Relaxed structures from a DFT study of Al on Ga's site at the threading edge (a-type) dislocation in GaN (P63mc)

They can include metastable forms and reference structures, such as a clean host or a free molecule. Learned potentials proposed many of the starting structures, and made any amorphous part.

Carriers that the clean core traps (340 Ga and 340 N atoms, charge +1, net moment 1 μB), relaxed in r2SCAN:
680
Lattice="27.1075 0 -0.0001 1.6682 27.6389 -0.0003 0 0 10.3674" pbc="T T T"
Ga 19.481 0.196 0
Ga 22.839 0.234 -0.001
Ga 16.12 0.286 0
Ga 26.237 0.38 -0.001
Ga 12.718 0.48 0
Ga 5.942 0.691 -0.001
Ga 9.314 0.664 -0.001
Ga 7.634 3.451 -0.001
Ga 18.455 19.756 0
Ga 15.444 19.965 0
Ga 12.344 20.105 -0.001
Ga 21.128 22.334 0.043
Ga 24.717 22.533 0.003
Ga 17.568 22.568 0.004
Ga 19.436 25.137 0.006
Ga 22.846 25.112 0.005
Ga 16.011 25.345 0.002
Ga 26.277 25.283 0.001
Ga 2.574 25.458 -0.001
Ga 12.624 25.531 -0.001
Ga 21.163 19.189 0.125
N 18.022 8.425 1.945
N 21.158 8.379 1.945
N 24.299 8.429 1.945
N 14.924 8.562 1.945
N 27.408 8.573 1.943
N 3.323 8.799 1.935
N 11.907 8.778 1.938
N 6.136 9.197 1.888
N 9.092 9.176 1.892
N 19.625 11.172 1.937
N 22.694 11.17 1.936
N 16.584 11.305 1.939
N 25.741 11.303 1.937
N 1.627 11.537 1.937
N 13.594 11.53 1.938
N 4.562 11.831 1.922
N 10.665 11.819 1.924
N 7.617 11.945 1.919
N 21.158 13.915 1.926
N 18.144 14.03 1.931
N 24.177 14.019 1.929
N 15.176 14.287 1.938
N 27.148 14.281 1.937
N 3.019 14.526 1.934
N 12.201 14.524 1.935
N 6.071 14.663 1.932
N 9.158 14.662 1.932
N 19.676 16.712 1.916
N 22.642 16.695 1.913
N 16.755 17.038 1.937
N 25.563 17.02 1.935
N 1.452 17.245 1.938
N 13.763 17.256 1.94
N 4.511 17.387 1.939
N 7.613 17.436 1.939
N 10.711 17.392 1.94
N 21.166 19.479 1.918
N 18.431 19.778 1.932
N 23.886 19.755 1.928
N 26.882 19.95 1.938
N 15.431 19.976 1.941
N 2.876 20.088 1.943
N 12.339 20.107 1.945
N 6.029 20.167 1.945
N 9.194 20.174 1.946
N 19.481 0.171 1.967
N 22.836 0.204 1.965
N 16.124 0.258 1.967
N 26.234 0.344 1.962
N 12.723 0.449 1.967
N 2.537 0.518 1.964
N 9.316 0.643 1.97
N 5.942 0.669 1.969
N 17.839 2.918 1.961
N 21.153 2.89 1.96
N 24.484 2.948 1.96
N 14.497 3.034 1.963
N 0.751 3.084 1.961
N 11.096 3.233 1.968
N 4.17 3.271 1.967
N 7.635 3.444 1.981
N 19.527 5.624 1.955
N 22.788 5.631 1.954
N 16.262 5.697 1.957
N 26.07 5.716 1.956
N 12.959 5.848 1.963
N 2.289 5.877 1.961
N 9.556 6.121 1.975
N 5.706 6.15 1.973
N 21.133 22.317 2.002
N 17.568 22.539 1.969
N 24.719 22.503 1.967
N 14.191 22.745 1.959
N 28.114 22.697 1.956
N 4.327 22.832 1.955
N 7.613 22.892 1.955
N 10.892 22.863 1.956
N 19.441 25.111 1.976
N 22.843 25.086 1.975
N 26.275 25.247 1.965
N 16.015 25.313 1.967
N 2.572 25.425 1.96
N 12.626 25.506 1.964
N 5.943 25.562 1.961
N 9.282 25.595 1.963
Ga 19.49 2.023 2.591
Ga 16.148 2.108 2.591
Ga 22.827 2.052 2.59
Ga 26.198 2.182 2.591
Ga 12.761 2.294 2.594
Ga 2.494 2.356 2.594
Ga 5.926 2.527 2.597
Ga 9.335 2.502 2.598
Ga 21.158 4.731 2.589
Ga 17.878 4.76 2.59
Ga 24.446 4.787 2.589
Ga 0.662 4.917 2.59
Ga 14.578 4.874 2.59
Ga 4.056 5.106 2.595
Ga 11.204 5.072 2.596
Ga 7.643 5.306 2.635
Ga 16.428 7.534 2.591
Ga 19.576 7.463 2.59
Ga 22.743 7.469 2.59
Ga 25.901 7.551 2.59
Ga 1.904 7.697 2.591
Ga 13.328 7.674 2.592
Ga 4.913 7.906 2.59
Ga 10.317 7.884 2.592
Ga 21.159 10.209 2.59
Ga 18.066 10.258 2.591
Ga 24.255 10.261 2.59
Ga 15.018 10.402 2.59
Ga 27.311 10.411 2.589
Ga 3.197 10.639 2.587
Ga 12.028 10.623 2.588
Ga 6.114 10.987 2.588
Ga 9.112 10.972 2.589
Ga 19.621 12.991 2.588
Ga 22.694 12.989 2.587
Ga 16.588 13.137 2.588
Ga 25.735 13.133 2.587
Ga 1.607 13.38 2.586
Ga 13.613 13.376 2.587
Ga 4.579 13.645 2.589
Ga 10.644 13.635 2.589
Ga 7.614 13.747 2.589
Ga 21.155 15.714 2.583
Ga 18.126 15.846 2.584
Ga 24.192 15.832 2.584
Ga 15.187 16.132 2.587
Ga 27.135 16.124 2.586
Ga 3.021 16.354 2.588
Ga 12.198 16.354 2.589
Ga 6.074 16.483 2.589
Ga 9.151 16.483 2.589
Ga 19.711 18.514 2.572
Ga 22.607 18.493 2.57
Ga 16.856 18.883 2.589
Ga 25.458 18.86 2.587
Ga 1.369 19.08 2.588
Ga 13.843 19.093 2.589
Ga 4.473 19.217 2.587
Ga 10.748 19.223 2.588
Ga 7.613 19.265 2.588
Ga 19.219 21.504 2.58
Ga 23.063 21.471 2.578
Ga 15.805 21.785 2.582
Ga 26.491 21.753 2.58
Ga 2.707 21.912 2.584
Ga 12.504 21.935 2.586
Ga 5.985 21.998 2.586
Ga 9.243 22.006 2.587
Ga 21.138 24.188 2.591
Ga 24.602 24.336 2.588
Ga 17.678 24.377 2.589
Ga 28.021 24.526 2.588
Ga 14.275 24.581 2.589
Ga 4.286 24.666 2.588
Ga 7.617 24.729 2.589
Ga 10.933 24.701 2.589
Ga 22.83 26.949 2.591
Ga 19.458 26.975 2.591
Ga 26.233 27.088 2.59
Ga 16.054 27.159 2.591
Ga 2.535 27.259 2.591
Ga 5.932 27.405 2.591
Ga 9.291 27.443 2.592
Ga 12.652 27.353 2.592
Ga 7.608 8.45 2.716
N 21.158 4.748 4.547
N 17.88 4.776 4.548
N 24.445 4.807 4.546
N 0.658 4.942 4.548
N 16.433 7.532 4.536
N 19.577 7.465 4.537
N 22.742 7.473 4.537
N 25.896 7.552 4.535
N 1.89 7.689 4.53
N 13.341 7.663 4.532
N 4.886 7.885 4.52
N 10.341 7.862 4.523
N 7.606 8.16 4.51
N 18.061 10.247 4.532
N 21.159 10.204 4.531
N 24.26 10.252 4.531
N 15.009 10.384 4.532
N 27.32 10.394 4.53
N 3.208 10.62 4.527
N 12.016 10.601 4.529
N 6.129 10.944 4.505
N 9.096 10.927 4.508
N 19.614 12.978 4.524
N 22.701 12.977 4.524
N 16.571 13.115 4.527
N 25.752 13.113 4.525
N 1.624 13.358 4.529
N 13.596 13.352 4.53
N 4.595 13.62 4.521
N 10.628 13.609 4.523
N 7.614 13.724 4.518
N 21.155 15.694 4.511
N 18.107 15.821 4.516
N 24.21 15.808 4.514
N 15.178 16.109 4.53
N 27.144 16.103 4.528
N 3.031 16.336 4.529
N 12.188 16.334 4.531
N 6.078 16.469 4.528
N 9.147 16.468 4.529
N 22.635 18.443 4.48
N 19.68 18.463 4.483
N 25.448 18.841 4.527
N 16.865 18.861 4.53
N 1.364 19.066 4.535
N 13.847 19.077 4.537
N 4.472 19.21 4.536
N 10.75 19.214 4.537
N 7.613 19.26 4.537
N 2.702 21.923 4.548
N 12.51 21.942 4.549
N 5.984 22.008 4.546
N 9.245 22.015 4.546
N 19.49 2.044 4.555
N 16.146 2.133 4.556
N 22.829 2.077 4.553
N 26.2 2.215 4.552
N 12.757 2.326 4.559
N 2.497 2.392 4.557
N 9.331 2.528 4.568
N 5.928 2.554 4.567
N 14.581 4.894 4.551
N 4.053 5.136 4.559
N 11.204 5.1 4.561
N 7.639 5.322 4.594
N 19.216 21.518 4.567
N 23.066 21.489 4.565
N 15.813 21.791 4.555
N 26.482 21.762 4.552
N 21.137 24.196 4.573
N 17.676 24.406 4.56
N 24.602 24.368 4.558
N 14.274 24.606 4.555
N 28.021 24.555 4.552
N 4.288 24.691 4.551
N 7.618 24.749 4.551
N 10.933 24.721 4.553
N 19.456 26.996 4.562
N 22.83 26.971 4.561
N 26.235 27.121 4.555
N 16.049 27.19 4.558
N 2.538 27.295 4.554
N 5.936 27.435 4.557
N 12.648 27.381 4.559
N 9.29 27.468 4.558
Ga 19.481 0.196 5.184
Ga 22.839 0.234 5.183
Ga 16.12 0.286 5.184
Ga 26.237 0.38 5.183
Ga 12.718 0.48 5.184
Ga 2.539 0.552 5.183
Ga 5.941 0.691 5.183
Ga 9.314 0.664 5.183
Ga 17.839 2.938 5.181
Ga 21.155 2.91 5.181
Ga 24.485 2.973 5.18
Ga 0.75 3.114 5.18
Ga 14.497 3.058 5.181
Ga 4.169 3.303 5.18
Ga 11.094 3.263 5.181
Ga 7.634 3.451 5.183
Ga 19.529 5.633 5.178
Ga 22.787 5.641 5.178
Ga 16.268 5.704 5.177
Ga 26.065 5.727 5.176
Ga 2.281 5.886 5.172
Ga 12.967 5.854 5.174
Ga 9.553 6.136 5.171
Ga 5.708 6.169 5.17
Ga 18.023 8.416 5.18
Ga 21.159 8.374 5.18
Ga 24.298 8.422 5.179
Ga 14.929 8.547 5.181
Ga 27.403 8.559 5.18
Ga 3.313 8.779 5.179
Ga 11.916 8.757 5.181
Ga 6.165 9.146 5.162
Ga 9.06 9.124 5.164
Ga 19.62 11.156 5.181
Ga 22.698 11.156 5.181
Ga 16.573 11.285 5.181
Ga 25.751 11.285 5.18
Ga 1.636 11.515 5.178
Ga 13.585 11.507 5.179
Ga 4.58 11.807 5.175
Ga 10.646 11.793 5.176
Ga 7.616 11.925 5.175
Ga 21.158 13.892 5.181
Ga 18.127 14.004 5.181
Ga 24.192 13.994 5.18
Ga 15.159 14.263 5.178
Ga 27.165 14.259 5.177
Ga 3.036 14.506 5.179
Ga 12.184 14.502 5.18
Ga 9.15 14.648 5.18
Ga 6.077 14.65 5.179
Ga 19.659 16.667 5.181
Ga 22.658 16.652 5.18
Ga 16.743 17.016 5.18
Ga 25.575 17 5.178
Ga 1.461 17.228 5.181
Ga 13.753 17.237 5.182
Ga 4.517 17.378 5.182
Ga 7.613 17.43 5.181
Ga 10.705 17.381 5.182
Ga 23.859 19.734 5.181
Ga 18.455 19.756 5.184
Ga 26.868 19.942 5.182
Ga 15.444 19.965 5.184
Ga 2.871 20.088 5.182
Ga 12.344 20.105 5.183
Ga 6.028 20.17 5.182
Ga 9.196 20.177 5.182
Ga 21.129 22.334 5.227
Ga 24.717 22.533 5.187
Ga 17.568 22.568 5.188
Ga 28.11 22.722 5.181
Ga 14.194 22.765 5.182
Ga 4.326 22.852 5.181
Ga 7.614 22.908 5.181
Ga 10.893 22.879 5.181
Ga 19.436 25.137 5.189
Ga 22.846 25.113 5.189
Ga 16.011 25.345 5.185
Ga 26.277 25.283 5.185
Ga 2.574 25.458 5.183
Ga 12.624 25.531 5.183
Ga 5.944 25.587 5.182
Ga 9.282 25.617 5.182
Ga 21.164 19.189 5.308
N 22.836 0.204 7.149
N 26.234 0.344 7.146
N 2.537 0.518 7.147
N 17.839 2.918 7.145
N 21.153 2.89 7.143
N 24.484 2.948 7.143
N 14.497 3.034 7.147
N 0.751 3.084 7.145
N 19.527 5.624 7.138
N 22.788 5.631 7.138
N 16.262 5.697 7.141
N 26.07 5.716 7.139
N 12.959 5.848 7.146
N 2.289 5.877 7.144
N 18.022 8.425 7.129
N 21.158 8.379 7.129
N 24.299 8.429 7.128
N 14.924 8.562 7.129
N 27.408 8.573 7.127
N 3.323 8.799 7.119
N 11.907 8.778 7.122
N 6.136 9.197 7.072
N 9.092 9.176 7.075
N 19.625 11.172 7.121
N 22.694 11.17 7.12
N 16.584 11.305 7.122
N 25.741 11.303 7.121
N 1.627 11.537 7.12
N 13.594 11.53 7.122
N 4.562 11.831 7.106
N 10.665 11.819 7.108
N 7.617 11.945 7.103
N 21.158 13.915 7.11
N 18.144 14.03 7.115
N 24.177 14.019 7.113
N 15.176 14.287 7.122
N 27.148 14.281 7.12
N 3.019 14.526 7.117
N 12.201 14.524 7.119
N 6.071 14.663 7.116
N 9.158 14.662 7.116
N 19.676 16.712 7.099
N 22.642 16.696 7.097
N 16.755 17.038 7.121
N 25.563 17.02 7.119
N 1.452 17.245 7.122
N 13.763 17.256 7.123
N 4.511 17.387 7.123
N 7.613 17.436 7.123
N 10.711 17.392 7.123
N 21.165 19.479 7.102
N 18.431 19.777 7.115
N 23.886 19.755 7.112
N 26.882 19.95 7.122
N 15.431 19.976 7.124
N 2.876 20.088 7.127
N 12.339 20.107 7.128
N 6.029 20.167 7.129
N 9.194 20.174 7.129
N 14.191 22.745 7.143
N 28.114 22.697 7.14
N 4.327 22.832 7.138
N 7.613 22.891 7.139
N 10.892 22.863 7.14
N 26.275 25.247 7.149
N 2.572 25.424 7.144
N 12.626 25.506 7.147
N 5.943 25.562 7.145
N 9.282 25.595 7.146
N 19.481 0.171 7.15
N 16.124 0.258 7.151
N 12.723 0.449 7.15
N 9.316 0.643 7.154
N 5.942 0.669 7.153
N 11.095 3.233 7.152
N 4.17 3.271 7.15
N 7.635 3.444 7.165
N 9.556 6.121 7.158
N 5.706 6.15 7.157
N 21.133 22.317 7.186
N 17.568 22.539 7.153
N 24.719 22.503 7.15
N 19.441 25.111 7.16
N 22.843 25.086 7.159
N 16.015 25.313 7.151
Ga 19.49 2.023 7.774
Ga 16.148 2.108 7.775
Ga 22.827 2.052 7.774
Ga 26.198 2.182 7.775
Ga 12.761 2.294 7.778
Ga 2.494 2.356 7.777
Ga 5.926 2.527 7.781
Ga 9.335 2.502 7.781
Ga 21.158 4.731 7.773
Ga 17.878 4.76 7.773
Ga 24.446 4.787 7.773
Ga 0.662 4.917 7.774
Ga 14.578 4.874 7.774
Ga 4.056 5.106 7.779
Ga 11.204 5.072 7.78
Ga 7.643 5.306 7.819
Ga 16.428 7.534 7.775
Ga 19.576 7.463 7.774
Ga 22.743 7.469 7.773
Ga 25.901 7.551 7.774
Ga 1.904 7.697 7.774
Ga 13.328 7.674 7.776
Ga 4.913 7.906 7.773
Ga 10.317 7.884 7.775
Ga 21.159 10.209 7.773
Ga 18.066 10.258 7.774
Ga 24.255 10.261 7.774
Ga 15.018 10.402 7.774
Ga 27.311 10.411 7.773
Ga 3.197 10.639 7.77
Ga 12.028 10.623 7.771
Ga 6.114 10.987 7.771
Ga 9.112 10.972 7.772
Ga 19.621 12.991 7.772
Ga 22.695 12.989 7.771
Ga 16.588 13.137 7.772
Ga 25.735 13.133 7.771
Ga 1.607 13.38 7.77
Ga 13.613 13.376 7.77
Ga 4.579 13.645 7.772
Ga 10.644 13.635 7.773
Ga 7.614 13.747 7.773
Ga 21.155 15.714 7.767
Ga 18.126 15.846 7.768
Ga 24.192 15.832 7.767
Ga 15.187 16.132 7.771
Ga 27.135 16.124 7.769
Ga 3.021 16.354 7.772
Ga 12.198 16.354 7.773
Ga 6.074 16.483 7.773
Ga 9.151 16.483 7.773
Ga 19.711 18.514 7.756
Ga 22.607 18.493 7.754
Ga 16.856 18.882 7.773
Ga 25.458 18.86 7.771
Ga 1.369 19.08 7.772
Ga 13.843 19.093 7.773
Ga 4.473 19.217 7.771
Ga 10.748 19.223 7.772
Ga 7.613 19.265 7.772
Ga 19.219 21.504 7.763
Ga 23.064 21.471 7.762
Ga 15.805 21.785 7.766
Ga 26.491 21.753 7.764
Ga 2.707 21.913 7.768
Ga 12.504 21.935 7.769
Ga 5.985 21.998 7.77
Ga 9.243 22.006 7.77
Ga 21.138 24.188 7.775
Ga 24.603 24.336 7.772
Ga 17.678 24.377 7.773
Ga 28.021 24.525 7.771
Ga 14.275 24.581 7.772
Ga 4.286 24.666 7.772
Ga 7.617 24.729 7.772
Ga 10.933 24.701 7.773
Ga 22.83 26.949 7.774
Ga 19.457 26.975 7.775
Ga 26.233 27.087 7.774
Ga 16.054 27.159 7.775
Ga 2.535 27.259 7.774
Ga 5.932 27.405 7.775
Ga 9.291 27.443 7.775
Ga 12.652 27.353 7.775
Ga 7.608 8.45 7.9
N 19.49 2.044 9.738
N 16.146 2.133 9.739
N 22.829 2.077 9.737
N 26.2 2.215 9.736
N 12.757 2.326 9.743
N 2.497 2.392 9.741
N 21.158 4.748 9.73
N 17.88 4.776 9.732
N 24.445 4.807 9.73
N 0.658 4.942 9.732
N 14.581 4.894 9.735
N 4.053 5.136 9.743
N 11.204 5.1 9.744
N 16.433 7.532 9.72
N 19.577 7.465 9.721
N 22.742 7.473 9.72
N 25.896 7.552 9.718
N 1.89 7.689 9.714
N 13.341 7.663 9.716
N 4.886 7.885 9.704
N 10.341 7.862 9.707
N 7.606 8.16 9.694
N 18.061 10.247 9.715
N 21.159 10.204 9.715
N 24.26 10.252 9.714
N 15.009 10.384 9.715
N 27.32 10.394 9.714
N 3.208 10.62 9.711
N 12.016 10.601 9.713
N 6.129 10.944 9.689
N 9.096 10.927 9.691
N 19.614 12.977 9.708
N 22.701 12.977 9.708
N 16.57 13.115 9.71
N 25.752 13.113 9.709
N 1.624 13.358 9.712
N 13.596 13.352 9.714
N 4.595 13.62 9.705
N 10.628 13.609 9.706
N 7.614 13.724 9.702
N 21.154 15.694 9.695
N 18.107 15.82 9.7
N 24.21 15.808 9.698
N 15.178 16.11 9.714
N 27.144 16.103 9.712
N 3.031 16.336 9.713
N 12.188 16.334 9.714
N 6.078 16.469 9.712
N 9.147 16.468 9.713
N 22.635 18.443 9.664
N 19.68 18.463 9.667
N 25.449 18.841 9.71
N 16.865 18.861 9.714
N 1.364 19.066 9.719
N 13.847 19.077 9.721
N 4.472 19.21 9.72
N 10.75 19.214 9.721
N 7.613 19.26 9.72
N 23.066 21.489 9.749
N 15.813 21.791 9.738
N 26.483 21.763 9.736
N 2.702 21.923 9.731
N 12.51 21.942 9.733
N 5.984 22.008 9.73
N 9.245 22.015 9.73
N 17.676 24.406 9.744
N 24.602 24.368 9.742
N 14.274 24.606 9.739
N 28.021 24.555 9.736
N 4.288 24.691 9.735
N 7.618 24.749 9.735
N 10.933 24.721 9.736
N 19.455 26.997 9.746
N 22.83 26.97 9.745
N 26.235 27.121 9.739
N 16.049 27.19 9.742
N 2.538 27.295 9.738
N 5.936 27.435 9.741
N 12.648 27.381 9.743
N 9.29 27.468 9.742
N 9.331 2.528 9.752
N 5.928 2.554 9.751
N 7.639 5.322 9.778
N 19.215 21.518 9.75
N 21.137 24.196 9.757
Ga 6.165 9.146 10.346
Ga 9.06 9.124 10.348
Ga 2.539 0.552 10.366
Ga 17.839 2.938 10.365
Ga 21.155 2.91 10.364
Ga 24.485 2.973 10.363
Ga 0.75 3.114 10.364
Ga 14.497 3.058 10.364
Ga 4.169 3.303 10.364
Ga 11.094 3.263 10.365
Ga 19.529 5.633 10.362
Ga 22.787 5.641 10.361
Ga 16.268 5.704 10.361
Ga 26.065 5.727 10.36
Ga 2.281 5.886 10.356
Ga 12.967 5.854 10.357
Ga 9.553 6.136 10.355
Ga 5.708 6.169 10.354
Ga 18.023 8.416 10.364
Ga 21.159 8.374 10.363
Ga 24.298 8.422 10.363
Ga 14.929 8.547 10.365
Ga 27.403 8.559 10.363
Ga 3.313 8.779 10.363
Ga 11.916 8.757 10.364
Ga 19.62 11.156 10.365
Ga 22.698 11.156 10.364
Ga 16.573 11.285 10.365
Ga 25.751 11.285 10.364
Ga 1.636 11.515 10.361
Ga 13.585 11.507 10.362
Ga 4.58 11.807 10.359
Ga 10.646 11.793 10.36
Ga 7.616 11.925 10.359
Ga 21.158 13.892 10.364
Ga 18.127 14.004 10.365
Ga 24.192 13.994 10.364
Ga 15.159 14.263 10.362
Ga 27.165 14.259 10.361
Ga 3.036 14.506 10.363
Ga 12.184 14.502 10.364
Ga 9.15 14.648 10.363
Ga 6.077 14.65 10.363
Ga 19.659 16.666 10.364
Ga 22.658 16.652 10.363
Ga 16.743 17.016 10.363
Ga 25.575 17 10.362
Ga 1.461 17.229 10.365
Ga 13.753 17.237 10.366
Ga 4.517 17.378 10.365
Ga 7.613 17.43 10.365
Ga 10.705 17.381 10.366
Ga 23.859 19.734 10.365
Ga 26.868 19.942 10.366
Ga 2.871 20.088 10.366
Ga 6.028 20.17 10.365
Ga 9.196 20.177 10.366
Ga 28.11 22.722 10.365
Ga 14.194 22.765 10.366
Ga 4.326 22.852 10.364
Ga 7.614 22.908 10.365
Ga 10.893 22.879 10.365
Ga 5.945 25.587 10.365
Ga 9.282 25.617 10.366
